Relaxed structures from a DFT study of the MnP-type PtSi(010) / 7.5 O atoms per nm² / MnP-type PtSi(010) junction

They can include metastable forms and reference structures, such as a clean host or a free molecule. Learned potentials proposed many of the starting structures, and made any amorphous part.

The stack (O5Pt56Si56), relaxed in r2SCAN under constraints:
117
Lattice="8.1829 0 0 0.4734 8.1692 0 0 0 39" pbc="T T F"
Pt 1.628 0.217 6.5
Pt 7.396 1.799 6.5
Si 4.985 1.96 6.5
Si 1.607 2.633 6.5
Pt 5.956 4.301 6.5
Pt 3.541 5.884 6.5
Si 1.13 6.044 6.5
Si 5.935 6.717 6.5
Si 0 0 8.305
Pt 5.772 0.16 8.305
Pt 3.357 1.743 8.305
Si 7.706 3.412 8.305
Si 4.328 4.084 8.305
Pt 1.917 4.245 8.305
Pt 7.685 5.827 8.305
Si 3.852 7.496 8.305
Pt 1.628 0.217 10.11
Pt 7.396 1.799 10.11
Si 4.985 1.96 10.11
Si 1.607 2.633 10.11
Pt 5.956 4.301 10.11
Pt 3.541 5.884 10.11
Si 1.13 6.044 10.11
Si 5.935 6.717 10.11
Si 8.171 0.016 11.907
Pt 5.758 0.163 11.904
Pt 3.357 1.758 11.942
Si 7.695 3.412 11.916
Si 4.309 4.083 11.893
Pt 1.896 4.25 11.894
Pt 7.681 5.842 11.92
Si 3.841 7.51 11.909
Pt 1.62 0.219 13.707
Pt 7.389 1.814 13.725
Si 1.597 2.628 13.699
Pt 5.934 4.285 13.667
Pt 3.542 5.879 13.68
Si 1.147 6.058 13.71
Si 5.907 6.706 13.692
Si 4.96 1.983 13.776
Pt 7.697 5.859 15.44
Si 8.103 0.008 15.515
Pt 5.693 0.137 15.455
Pt 1.907 4.215 15.5
Si 3.802 7.511 15.536
Si 7.74 3.414 15.563
Si 4.341 4.103 15.563
Pt 3.386 1.776 15.656
Pt 6.117 4.296 17.103
Pt 2.03 8.134 17.145
Pt 7.325 1.743 17.151
Si 1.494 2.402 17.192
Pt 3.704 5.826 17.169
Si 1.26 5.865 17.289
Si 5.97 6.667 17.272
Si 4.912 1.723 17.6
O 4.328 0.452 18.497
O 4.364 2.941 18.58
O 1.875 3.044 18.645
O 0.484 5.196 18.568
O 6.867 7.102 18.571
Si 3.171 3.553 19.549
Si 3.665 0.103 19.948
Si 8.181 4.32 19.864
Si 7.58 7.834 19.851
Pt 1.235 0.301 19.997
Pt 7.211 2.107 19.971
Pt 5.821 4.599 20.028
Pt 3.345 5.964 19.988
Pt 3.146 2.024 21.488
Pt 5.497 0.405 21.642
Si 0.713 2.104 21.608
Si 5.527 2.841 21.578
Si 5.034 6.269 21.579
Si 1.655 6.833 21.624
Pt 1.645 4.422 21.682
Pt 7.469 6.087 21.695
Si 3.895 0.186 23.443
Pt 1.49 0.345 23.43
Si 3.444 3.581 23.366
Si 8.216 4.253 23.449
Pt 3.417 6.015 23.422
Si 7.764 7.706 23.427
Pt 7.253 1.939 23.467
Pt 5.801 4.418 23.469
Pt 5.533 0.39 25.249
Pt 3.127 1.992 25.198
Si 0.717 2.145 25.235
Si 5.505 2.81 25.246
Pt 1.675 4.482 25.239
Pt 7.454 6.075 25.219
Si 5.031 6.23 25.227
Si 1.667 6.9 25.233
Si 3.899 0.195 27.031
Pt 1.488 0.356 27.031
Pt 7.257 1.938 27.031
Si 3.423 3.607 27.031
Si 8.227 4.28 27.031
Pt 5.817 4.441 27.031
Pt 3.402 6.023 27.031
Si 7.751 7.692 27.031
Pt 5.527 0.412 28.836
Pt 3.112 1.995 28.836
Si 0.702 2.155 28.836
Si 5.506 2.828 28.836
Pt 1.672 4.497 28.836
Pt 7.44 6.079 28.836
Si 5.03 6.24 28.836
Si 1.651 6.913 28.836
Si 3.899 0.195 30.641
Pt 1.488 0.356 30.641
Pt 7.257 1.938 30.641
Si 3.423 3.607 30.641
Si 8.227 4.28 30.641
Pt 5.817 4.441 30.641
Pt 3.402 6.023 30.641
Si 7.751 7.692 30.641

The stack (O5Pt56Si56), relaxed in r2SCAN under constraints:
117
Lattice="8.1829 0 0 0.4734 8.1692 0 0 0 39" pbc="T T F"
Pt 1.628 0.217 6.5
Pt 7.396 1.799 6.5
Si 4.985 1.96 6.5
Si 1.607 2.633 6.5
Pt 5.956 4.301 6.5
Pt 3.541 5.884 6.5
Si 1.13 6.044 6.5
Si 5.935 6.717 6.5
Si 0 0 8.305
Pt 5.772 0.16 8.305
Pt 3.357 1.743 8.305
Si 7.706 3.412 8.305
Si 4.328 4.084 8.305
Pt 1.917 4.245 8.305
Pt 7.685 5.827 8.305
Si 3.852 7.496 8.305
Pt 1.628 0.217 10.11
Pt 7.396 1.799 10.11
Si 4.985 1.96 10.11
Si 1.607 2.633 10.11
Pt 5.956 4.301 10.11
Pt 3.541 5.884 10.11
Si 1.13 6.044 10.11
Si 5.935 6.717 10.11
Si 8.179 0.004 11.915
Pt 5.763 0.174 11.908
Pt 3.341 1.748 11.915
Si 7.694 3.421 11.909
Si 4.314 4.072 11.884
Pt 1.906 4.246 11.923
Pt 7.688 5.842 11.929
Si 3.853 7.513 11.895
Pt 5.92 4.258 13.649
Pt 1.609 0.204 13.724
Pt 7.414 1.805 13.695
Si 4.992 1.963 13.729
Si 1.592 2.606 13.708
Pt 3.577 5.92 13.675
Si 5.95 6.713 13.708
Si 1.147 6.058 13.753
Pt 1.889 4.264 15.379
Pt 7.597 5.856 15.393
Pt 5.805 0.203 15.539
Pt 3.367 1.754 15.532
Si 7.763 3.433 15.529
Si 4.26 4.122 15.495
Si 3.88 7.504 15.524
Si 8.639 8.083 15.602
Pt 1.708 0.061 17.112
Pt 5.97 4.152 17.156
Pt 3.737 5.906 17.206
Si 6.007 6.569 17.2
Si 5.104 1.843 17.3
Si 1.818 2.56 17.271
Pt 7.621 1.833 17.375
O 0.692 5.132 18.505
Si 1.672 6.444 18.623
O 6.591 7.17 18.594
O 4.457 1.146 18.661
O 2.556 3.124 18.655
Si 7.68 4.08 18.771
Si 7.029 0.176 19.296
O 0.659 7.408 19.603
Si 3.336 3.844 19.921
Si 4.081 0.359 20.065
Pt 5.686 4.47 20.105
Pt 3.535 6.249 20.108
Pt 7.498 2.314 20.229
Pt 1.722 0.551 20.464
Pt 5.871 0.463 21.678
Si 5.46 6.289 21.741
Pt 3.485 2.115 21.828
Si 0.999 2.427 21.817
Si 5.847 2.953 21.883
Pt 2.097 4.54 21.978
Si 2 6.937 22.013
Pt 7.84 6.139 22.149
Si 4.306 0.314 23.584
Pt 3.827 6.182 23.647
Si 8.119 7.859 23.649
Pt 7.617 2.064 23.673
Si 3.785 3.723 23.654
Si 0.375 4.394 23.671
Pt 1.87 0.467 23.769
Pt 6.124 4.518 23.77
Pt 5.913 0.518 25.442
Pt 2.056 4.605 25.447
Pt 3.501 2.108 25.477
Si 1.078 2.27 25.462
Si 5.855 2.921 25.514
Pt 7.832 6.199 25.481
Si 5.414 6.375 25.475
Si 2.032 7.016 25.498
Si 4.275 0.319 27.272
Pt 1.865 0.479 27.272
Pt 7.633 2.062 27.272
Si 3.799 3.73 27.272
Si 0.42 4.403 27.272
Pt 6.193 4.564 27.272
Pt 3.778 6.146 27.272
Si 8.127 7.815 27.272
Pt 5.903 0.536 29.077
Pt 3.488 2.118 29.077
Si 1.078 2.279 29.077
Si 5.882 2.951 29.077
Pt 2.048 4.62 29.077
Pt 7.816 6.202 29.077
Si 5.406 6.363 29.077
Si 2.027 7.036 29.077
Si 4.275 0.319 30.882
Pt 1.865 0.479 30.882
Pt 7.633 2.062 30.882
Si 3.799 3.73 30.882
Si 0.42 4.403 30.882
Pt 6.193 4.564 30.882
Pt 3.778 6.146 30.882
Si 8.127 7.815 30.882

The stack (O5Pt55Si55), relaxed in r2SCAN under constraints:
115
Lattice="8.1829 0 0 0.4734 8.1692 0 0 0 39" pbc="T T F"
Pt 1.628 0.217 6.5
Pt 7.396 1.799 6.5
Si 4.985 1.96 6.5
Si 1.607 2.633 6.5
Pt 5.956 4.301 6.5
Pt 3.541 5.884 6.5
Si 1.13 6.044 6.5
Si 5.935 6.717 6.5
Si 0 0 8.305
Pt 5.772 0.16 8.305
Pt 3.357 1.743 8.305
Si 7.706 3.412 8.305
Si 4.328 4.084 8.305
Pt 1.917 4.245 8.305
Pt 7.685 5.827 8.305
Si 3.852 7.496 8.305
Pt 1.628 0.217 10.11
Pt 7.396 1.799 10.11
Si 4.985 1.96 10.11
Si 1.607 2.633 10.11
Pt 5.956 4.301 10.11
Pt 3.541 5.884 10.11
Si 1.13 6.044 10.11
Si 5.935 6.717 10.11
Pt 5.766 0.175 11.911
Pt 3.337 1.754 11.92
Si 7.719 3.429 11.888
Si 4.33 4.072 11.916
Pt 1.903 4.244 11.918
Pt 7.678 5.844 11.923
Si 3.849 7.532 11.878
Si 0.481 8.165 11.934
Pt 3.631 5.898 13.57
Pt 1.618 0.161 13.734
Pt 7.432 1.83 13.665
Si 4.973 1.971 13.74
Si 1.632 2.571 13.742
Pt 5.94 4.238 13.72
Si 1.165 5.988 13.748
Si 5.941 6.708 13.733
Pt 1.985 4.257 15.299
Pt 7.574 5.878 15.325
Pt 5.636 0.266 15.436
Si 7.938 0.165 15.547
Pt 3.316 1.733 15.619
Si 7.839 3.494 15.554
Si 4.393 3.979 15.623
Si 3.967 7.387 15.565
Pt 1.792 6.882 16.385
Si 1.694 1.023 17.242
Pt 7.615 1.797 17.327
Si 5.064 1.863 17.34
Pt 3.958 5.649 17.252
Pt 6.131 4.087 17.385
Si 1.917 6.01 18.642
O 6.626 7.393 18.576
Si 5.726 6.073 18.659
O 2.125 0.919 18.816
O 4.575 1.311 18.787
O 1.251 4.502 18.771
Si 8.045 3.668 18.878
Si 7.442 0.037 19.129
O 0.799 7.006 19.311
Si 3.431 0.615 19.763
Pt 3.838 6.348 20.131
Pt 6.197 4.434 20.257
Pt 7.546 1.969 20.386
Si 1.228 2.067 21.759
Pt 3.586 1.682 21.909
Si 5.791 2.654 21.853
Si 5.577 6.141 21.904
Si 2.195 6.593 21.909
Pt 6.073 0.173 22.058
Pt 2.268 4.213 22.135
Pt 8.043 5.835 22.099
Si 8.223 7.557 23.643
Si 4.363 0.016 23.672
Pt 1.912 0.134 23.657
Pt 7.799 1.835 23.749
Si 3.93 3.409 23.663
Si 0.518 4.111 23.68
Pt 6.257 4.216 23.761
Pt 3.937 5.866 23.796
Pt 6.051 0.2 25.501
Pt 3.617 1.775 25.463
Si 1.215 1.978 25.501
Si 6.013 2.607 25.514
Pt 2.181 4.293 25.521
Pt 7.963 5.883 25.494
Si 5.561 6.061 25.527
Si 2.15 6.726 25.481
Si 4.407 0.001 27.298
Pt 1.996 0.162 27.298
Pt 7.764 1.744 27.298
Si 3.93 3.413 27.298
Si 0.552 4.086 27.298
Pt 6.324 4.247 27.298
Pt 3.91 5.829 27.298
Si 8.259 7.498 27.298
Pt 6.035 0.218 29.103
Pt 3.62 1.801 29.103
Si 1.209 1.961 29.103
Si 6.014 2.634 29.103
Pt 2.18 4.303 29.103
Pt 7.948 5.885 29.103
Si 5.537 6.046 29.103
Si 2.159 6.719 29.103
Si 4.407 0.001 30.909
Pt 1.996 0.162 30.909
Pt 7.764 1.744 30.909
Si 3.93 3.413 30.909
Si 0.552 4.086 30.909
Pt 6.324 4.247 30.909
Pt 3.91 5.829 30.909
Si 8.259 7.498 30.909

The stack (O5Pt55Si55), relaxed in r2SCAN under constraints:
115
Lattice="8.1829 0 0 0.4734 8.1692 0 0 0 39" pbc="T T F"
Pt 1.628 0.217 6.5
Pt 7.396 1.799 6.5
Si 4.985 1.96 6.5
Si 1.607 2.633 6.5
Pt 5.956 4.301 6.5
Pt 3.541 5.884 6.5
Si 1.13 6.044 6.5
Si 5.935 6.717 6.5
Si 0 0 8.305
Pt 5.772 0.16 8.305
Pt 3.357 1.743 8.305
Si 7.706 3.412 8.305
Si 4.328 4.084 8.305
Pt 1.917 4.245 8.305
Pt 7.685 5.827 8.305
Si 3.852 7.496 8.305
Pt 1.628 0.217 10.11
Pt 7.396 1.799 10.11
Si 4.985 1.96 10.11
Si 1.607 2.633 10.11
Pt 5.956 4.301 10.11
Pt 3.541 5.884 10.11
Si 1.13 6.044 10.11
Si 5.935 6.717 10.11
Pt 5.765 0.17 11.926
Pt 3.35 1.747 11.914
Si 7.702 3.424 11.904
Si 4.313 4.087 11.893
Pt 1.913 4.262 11.921
Pt 7.672 5.843 11.919
Si 3.87 7.502 11.904
Si 8.642 8.153 11.89
Pt 5.927 4.286 13.64
Pt 1.581 0.155 13.677
Pt 7.407 1.799 13.667
Si 5.025 1.94 13.733
Si 1.617 2.583 13.693
Si 1.145 6.039 13.711
Pt 3.617 5.957 13.727
Si 5.94 6.75 13.783
Pt 3.324 1.783 15.291
Pt 1.9 4.309 15.336
Si 7.877 3.322 15.531
Si 4.287 3.999 15.48
Pt 7.672 5.79 15.495
Si 0.005 0.01 15.575
Pt 5.757 0.147 15.644
Si 3.76 7.59 15.654
Pt 6.056 4.101 17.006
Pt 3.729 5.715 17.118
Pt 7.7 1.76 17.22
Si 5.963 6.508 17.231
Si 1.265 5.631 17.282
Pt 1.934 7.887 17.352
Si 5.637 1.375 18.306
O 4.933 2.863 18.519
O 0.624 4.692 18.473
O 4.329 0.414 18.648
O 6.761 6.713 18.632
O 2.386 2.796 18.677
Si 0.78 3.066 18.802
Si 3.673 3.235 19.612
Pt 7.545 1.431 19.973
Pt 1.659 7.273 20.047
Si 7.371 7.334 20.011
Si 3.932 8.068 19.957
Pt 3.96 5.522 20.094
Si 2.123 5.378 21.529
Si 1.244 0.844 21.603
Pt 3.597 1.726 21.561
Si 5.644 4.881 21.562
Si 5.972 1.471 21.666
Pt 1.048 3.207 21.717
Pt 7.917 5.752 21.725
Pt 5.488 7.304 21.739
Pt 5.24 3.279 23.34
Si 3.282 0.012 23.388
Si 2.79 3.409 23.359
Si 7.604 4.05 23.396
Pt 3.716 5.713 23.458
Pt 1.419 7.382 23.463
Si 7.159 7.482 23.469
Pt 7.59 1.615 23.556
Si 1.202 0.792 25.245
Pt 3.571 1.645 25.207
Pt 1.162 3.215 25.221
Si 5.503 4.852 25.201
Si 2.128 5.534 25.229
Pt 7.902 5.698 25.205
Pt 5.468 7.273 25.246
Si 5.952 1.434 25.265
Pt 7.618 1.667 27.024
Pt 5.203 3.249 27.024
Si 2.793 3.41 27.024
Si 7.597 4.083 27.024
Pt 3.763 5.751 27.024
Pt 1.349 7.334 27.024
Si 7.121 7.494 27.024
Si 3.742 8.167 27.024
Si 1.186 0.777 28.829
Si 5.99 1.45 28.829
Pt 3.58 1.611 28.829
Pt 1.165 3.193 28.829
Si 5.514 4.862 28.829
Si 2.136 5.534 28.829
Pt 7.908 5.695 28.829
Pt 5.493 7.278 28.829
Pt 7.618 1.667 30.634
Pt 5.203 3.249 30.634
Si 2.793 3.41 30.634
Si 7.597 4.083 30.634
Pt 3.763 5.751 30.634
Pt 1.349 7.334 30.634
Si 7.121 7.494 30.634
Si 3.742 8.167 30.634

The stack (O5Pt56Si56), relaxed in r2SCAN under constraints:
117
Lattice="8.1829 0 0 0.4734 8.1692 0 0 0 39" pbc="T T F"
Pt 1.628 0.217 6.5
Pt 7.396 1.799 6.5
Si 4.985 1.96 6.5
Si 1.607 2.633 6.5
Pt 5.956 4.301 6.5
Pt 3.541 5.884 6.5
Si 1.13 6.044 6.5
Si 5.935 6.717 6.5
Si 0 0 8.305
Pt 5.772 0.16 8.305
Pt 3.357 1.743 8.305
Si 7.706 3.412 8.305
Si 4.328 4.084 8.305
Pt 1.917 4.245 8.305
Pt 7.685 5.827 8.305
Si 3.852 7.496 8.305
Pt 1.628 0.217 10.11
Pt 7.396 1.799 10.11
Si 4.985 1.96 10.11
Si 1.607 2.633 10.11
Pt 5.956 4.301 10.11
Pt 3.541 5.884 10.11
Si 1.13 6.044 10.11
Si 5.935 6.717 10.11
Pt 5.763 0.155 11.877
Pt 3.355 1.751 11.93
Si 7.711 3.442 11.883
Si 4.34 4.087 11.931
Pt 1.925 4.252 11.893
Pt 7.697 5.846 11.934
Si 3.825 7.51 11.928
Si 0.026 0.012 11.951
Pt 7.421 1.819 13.628
Si 4.999 2.006 13.71
Si 1.573 2.629 13.726
Pt 5.951 4.257 13.745
Pt 3.603 5.863 13.704
Si 1.192 6.026 13.697
Si 5.922 6.686 13.684
Pt 1.626 0.164 13.788
Pt 5.653 0.22 15.24
Pt 7.639 5.897 15.326
Pt 3.33 1.879 15.388
Pt 1.763 4.299 15.41
Si 8 0.16 15.523
Si 7.701 3.385 15.595
Si 4.254 4.061 15.64
Si 4.011 7.416 15.633
Pt 1.733 0.145 16.93
Si 1.048 6.216 17.08
Pt 5.989 4.168 17.261
Pt 3.424 5.653 17.321
Pt 7.721 1.824 17.398
Si 3.252 1.668 17.791
O 4.698 1.336 18.443
O 8.339 6.627 18.433
Si 5.928 2.341 18.777
O 2.704 2.788 18.785
Si 0.81 8.09 18.894
Si 5.164 5.674 19.004
Si 2.439 4.351 19.097
O 0.805 4.3 19.306
O 5.578 7.222 19.454
Pt 7.601 1.566 20.372
Pt 5.979 3.888 20.567
Si 8.33 3.861 20.72
Pt 3.575 5.428 20.846
Si 4.622 7.631 20.769
Pt 2.229 8.129 20.756
Si 1.754 6.356 22.217
Si 0.976 1.654 22.27
Si 5.726 2.275 22.332
Pt 3.484 1.402 22.432
Si 5.361 5.679 22.371
Pt 1.901 3.875 22.494
Pt 7.718 5.452 22.467
Pt 6.293 8.01 22.529
Pt 7.505 1.443 24.125
Si 3.674 3.068 24.111
Si 8.014 7.171 24.124
Pt 2.151 7.952 24.137
Si 0.262 3.721 24.198
Pt 6.019 3.887 24.247
Pt 3.667 5.521 24.153
Si 4.569 7.865 24.174
Pt 3.343 1.447 25.946
Si 0.937 1.602 25.934
Pt 7.693 5.547 25.944
Si 5.265 5.701 25.947
Si 1.909 6.367 25.947
Si 5.736 2.264 25.99
Pt 1.917 3.947 25.967
Pt 6.244 8.03 25.954
Pt 7.499 1.401 27.757
Si 3.665 3.069 27.757
Si 0.287 3.742 27.757
Pt 6.059 3.903 27.757
Pt 3.645 5.485 27.757
Si 7.994 7.154 27.757
Si 4.615 7.827 27.757
Pt 2.204 7.987 27.757
Pt 3.355 1.457 29.562
Si 0.944 1.617 29.562
Si 5.749 2.29 29.562
Pt 1.915 3.959 29.562
Pt 7.683 5.541 29.562
Si 5.272 5.702 29.562
Si 1.894 6.375 29.562
Pt 6.243 8.044 29.562
Pt 7.499 1.401 31.367
Si 3.665 3.069 31.367
Si 0.287 3.742 31.367
Pt 6.059 3.903 31.367
Pt 3.645 5.485 31.367
Si 7.994 7.154 31.367
Si 4.615 7.827 31.367
Pt 2.204 7.987 31.367

The stack (O5Pt54Si54), relaxed in r2SCAN under constraints:
113
Lattice="8.1829 0 0 0.4734 8.1692 0 0 0 39" pbc="T T F"
Pt 1.628 0.217 6.5
Pt 7.396 1.799 6.5
Si 4.985 1.96 6.5
Si 1.607 2.633 6.5
Pt 5.956 4.301 6.5
Pt 3.541 5.884 6.5
Si 1.13 6.044 6.5
Si 5.935 6.717 6.5
Si 0 0 8.305
Pt 5.772 0.16 8.305
Pt 3.357 1.743 8.305
Si 7.706 3.412 8.305
Si 4.328 4.084 8.305
Pt 1.917 4.245 8.305
Pt 7.685 5.827 8.305
Si 3.852 7.496 8.305
Pt 1.628 0.217 10.11
Pt 7.396 1.799 10.11
Si 4.985 1.96 10.11
Si 1.607 2.633 10.11
Pt 5.956 4.301 10.11
Pt 3.541 5.884 10.11
Si 1.13 6.044 10.11
Si 5.935 6.717 10.11
Pt 5.757 0.17 11.946
Pt 3.343 1.733 11.875
Si 7.693 3.398 11.94
Si 4.294 4.072 11.866
Pt 7.67 5.837 11.888
Si 8.619 8.166 11.871
Pt 1.911 4.262 11.954
Si 3.847 7.467 11.952
Pt 1.596 0.173 13.588
Pt 5.917 4.25 13.588
Si 5.003 1.953 13.695
Si 1.607 2.566 13.663
Si 1.138 6.063 13.713
Pt 7.437 1.817 13.81
Si 5.926 6.722 13.757
Pt 3.588 5.931 13.857
Pt 1.873 4.233 15.29
Pt 3.338 1.713 15.428
Pt 7.602 5.855 15.372
Si 4.288 4.085 15.476
Si 0.51 8.078 15.543
Pt 5.791 0.171 15.607
Si 7.706 3.504 15.601
Si 3.902 7.457 15.719
Si 1.648 2.567 17.089
Pt 1.697 0.17 17.24
Pt 7.586 1.813 17.185
Si 5.149 1.976 17.172
Pt 5.916 4.244 17.151
Si 6.398 6.622 17.39
Pt 4.147 6.493 17.908
O 2.373 3.257 18.355
O 4.548 1.375 18.556
O 7.429 7.111 18.564
Si 0.883 7.084 18.698
O 1.294 5.495 18.762
Si 3.345 0.408 19.125
Si 2.312 4.439 19.451
Pt 6.732 3.085 19.701
Pt 4.514 4.855 19.963
O 1.202 7.656 20.194
Si 4.987 2.868 21.263
Si 8.212 2.507 21.363
Si 4.267 6.619 21.408
Pt 3.722 0.839 21.502
Pt 2.321 3.358 21.55
Si 0.697 7.156 21.653
Pt 8.01 4.919 21.751
Pt 6.49 7.411 21.775
Pt 7.893 0.856 23.168
Si 2.073 1.604 23.203
Pt 2.529 7.328 23.242
Si 5.407 1.017 23.261
Pt 4.052 4.909 23.348
Si 1.615 5.022 23.251
Si 6.346 5.678 23.312
Pt 6.371 3.237 23.362
Si 8.157 2.409 25.049
Pt 2.335 3.253 25.037
Pt 3.776 0.756 25.068
Si 4.734 3.098 25.096
Pt 8.133 4.851 25.086
Si 4.3 6.519 25.086
Si 0.918 7.186 25.07
Pt 6.694 7.355 25.085
Pt 7.839 0.812 26.871
Si 5.429 0.973 26.871
Si 2.05 1.646 26.871
Pt 6.399 3.314 26.871
Pt 3.985 4.897 26.871
Si 1.574 5.058 26.871
Si 6.378 5.73 26.871
Pt 2.545 7.399 26.871
Pt 3.801 0.756 28.676
Si 8.15 2.425 28.676
Si 4.772 3.098 28.676
Pt 2.361 3.258 28.676
Pt 8.129 4.841 28.676
Si 4.295 6.509 28.676
Si 0.917 7.182 28.676
Pt 6.689 7.343 28.676
Pt 7.839 0.812 30.481
Si 5.429 0.973 30.481
Si 2.05 1.646 30.481
Pt 6.399 3.314 30.481
Pt 3.985 4.897 30.481
Si 1.574 5.058 30.481
Si 6.378 5.73 30.481
Pt 2.545 7.399 30.481

The stack (O5Pt57Si57), relaxed in r2SCAN under constraints:
119
Lattice="8.1829 0 0 0.4734 8.1692 0 0 0 39" pbc="T T F"
Pt 1.628 0.217 6.5
Pt 7.396 1.799 6.5
Si 4.985 1.96 6.5
Si 1.607 2.633 6.5
Pt 5.956 4.301 6.5
Pt 3.541 5.884 6.5
Si 1.13 6.044 6.5
Si 5.935 6.717 6.5
Si 0 0 8.305
Pt 5.772 0.16 8.305
Pt 3.357 1.743 8.305
Si 7.706 3.412 8.305
Si 4.328 4.084 8.305
Pt 1.917 4.245 8.305
Pt 7.685 5.827 8.305
Si 3.852 7.496 8.305
Pt 1.628 0.217 10.11
Pt 7.396 1.799 10.11
Si 4.985 1.96 10.11
Si 1.607 2.633 10.11
Pt 5.956 4.301 10.11
Pt 3.541 5.884 10.11
Si 1.13 6.044 10.11
Si 5.935 6.717 10.11
Si 8.611 8.157 11.849
Pt 5.754 0.173 11.926
Pt 3.355 1.759 11.888
Si 7.697 3.404 11.945
Si 4.324 4.088 11.919
Pt 1.913 4.254 11.938
Pt 7.658 5.813 11.894
Si 3.826 7.481 11.944
Pt 1.581 0.183 13.546
Si 5.914 6.648 13.643
Si 4.966 1.986 13.731
Si 1.629 2.632 13.738
Pt 5.915 4.267 13.739
Si 1.14 6.032 13.692
Pt 7.423 1.851 13.805
Pt 3.552 5.887 13.806
Pt 5.697 0.147 15.258
Si 8.106 0.001 15.377
Pt 3.292 1.771 15.409
Pt 7.694 5.848 15.494
Pt 1.918 4.244 15.638
Si 7.77 3.327 15.697
Si 4.318 3.981 15.657
Si 3.864 7.499 15.66
Pt 1.575 0.209 16.979
Pt 6.124 4.201 17.149
Si 1.285 6.076 17.135
Si 5.963 6.632 17.065
Si 1.818 2.558 17.346
Pt 3.791 5.742 17.421
Pt 7.708 2.024 17.783
O 6.498 7.595 18.269
O 2.549 2.933 18.755
O 4.073 0.862 19.244
Pt 1.814 6.599 19.3
Si 0.303 0.455 19.408
Si 6.528 3.424 19.395
Si 5.833 8.125 19.685
O 7.731 4.468 19.829
Si 4.223 5.528 19.809
Si 3.235 2.069 19.984
O 5.29 6.704 20.321
Si 0.348 5.535 20.757
Pt 6.849 1.312 20.857
Pt 4.825 3.457 21.085
Pt 1.542 1.062 21.272
Pt 2.664 5.334 21.561
Si 2.772 7.408 22.72
Si 7.382 7.976 22.71
Si 6.665 3.27 22.771
Pt 7.634 5.575 22.945
Pt 0.918 3.085 23.074
Si 3.322 3.775 23.117
Pt 3.42 1.428 23.185
Pt 5.169 7.046 23.159
Pt 1.173 7.205 24.621
Si 5.066 0.552 24.721
Si 1.599 1.318 24.682
Pt 7.354 1.392 24.684
Si 1.115 4.753 24.726
Si 5.961 5.319 24.693
Pt 5.087 3.023 24.758
Pt 3.506 5.465 24.896
Pt 3.284 1.451 26.516
Pt 0.864 3.032 26.527
Si 6.661 3.23 26.547
Pt 7.62 5.577 26.495
Si 2.752 7.315 26.476
Si 7.587 7.987 26.51
Si 3.232 3.858 26.582
Pt 5.201 7.147 26.562
Si 5.025 0.593 28.325
Si 1.647 1.266 28.325
Pt 7.419 1.427 28.325
Pt 5.004 3.009 28.325
Si 1.17 4.678 28.325
Si 5.975 5.351 28.325
Pt 3.564 5.512 28.325
Pt 1.149 7.094 28.325
Pt 3.274 1.483 30.13
Pt 0.86 3.066 30.13
Si 6.632 3.226 30.13
Si 3.253 3.899 30.13
Pt 7.602 5.568 30.13
Pt 5.188 7.15 30.13
Si 2.777 7.311 30.13
Si 7.582 7.984 30.13
Si 5.025 0.593 31.935
Si 1.647 1.266 31.935
Pt 7.419 1.427 31.935
Pt 5.004 3.009 31.935
Si 1.17 4.678 31.935
Si 5.975 5.351 31.935
Pt 3.564 5.512 31.935
Pt 1.149 7.094 31.935

One of the parted halves (OPt28Si27), relaxed in r2SCAN with the first 24 atoms held:
56
Lattice="8.1829 0 0 0.4734 8.1692 0 0 0 39" pbc="T T F"
Pt 1.628 0.217 6.5
Pt 7.396 1.799 6.5
Si 4.985 1.96 6.5
Si 1.607 2.633 6.5
Pt 5.956 4.301 6.5
Pt 3.541 5.884 6.5
Si 1.13 6.044 6.5
Si 5.935 6.717 6.5
Si 0 0 8.305
Pt 5.772 0.16 8.305
Pt 3.357 1.743 8.305
Si 7.706 3.412 8.305
Si 4.328 4.084 8.305
Pt 1.917 4.245 8.305
Pt 7.685 5.827 8.305
Si 3.852 7.496 8.305
Pt 1.628 0.217 10.11
Pt 7.396 1.799 10.11
Si 4.985 1.96 10.11
Si 1.607 2.633 10.11
Pt 5.956 4.301 10.11
Pt 3.541 5.884 10.11
Si 1.13 6.044 10.11
Si 5.935 6.717 10.11
Pt 5.781 0.158 11.926
Pt 3.358 1.764 11.865
Si 7.689 3.444 11.887
Si 4.292 4.104 11.898
Pt 7.69 5.869 11.853
Si 3.856 7.53 11.879
Si 0.506 8.165 11.942
Pt 1.871 4.226 12.059
Pt 7.444 1.788 13.622
Si 5.069 1.969 13.598
Pt 5.962 4.298 13.616
Pt 3.59 5.898 13.663
Si 1.173 6.042 13.665
Pt 1.61 0.157 13.783
Si 5.89 6.756 13.796
Si 1.547 2.683 13.946
Pt 3.395 1.824 15.224
Pt 7.692 5.863 15.312
Si 3.96 4.203 15.431
Pt 5.67 0.229 15.534
Si 7.552 3.448 15.461
Si 8.551 8.117 15.592
Si 3.856 7.517 15.682
Pt 1.557 3.707 16.387
Pt 5.796 4.239 16.864
Pt 7.492 1.778 17.071
Pt 3.457 5.764 17.097
Si 5.112 2.066 17.152
Si 1.032 5.834 17.264
Pt 1.916 8.029 17.327
Si 2.402 1.937 17.624
O 3.92 1.952 18.317
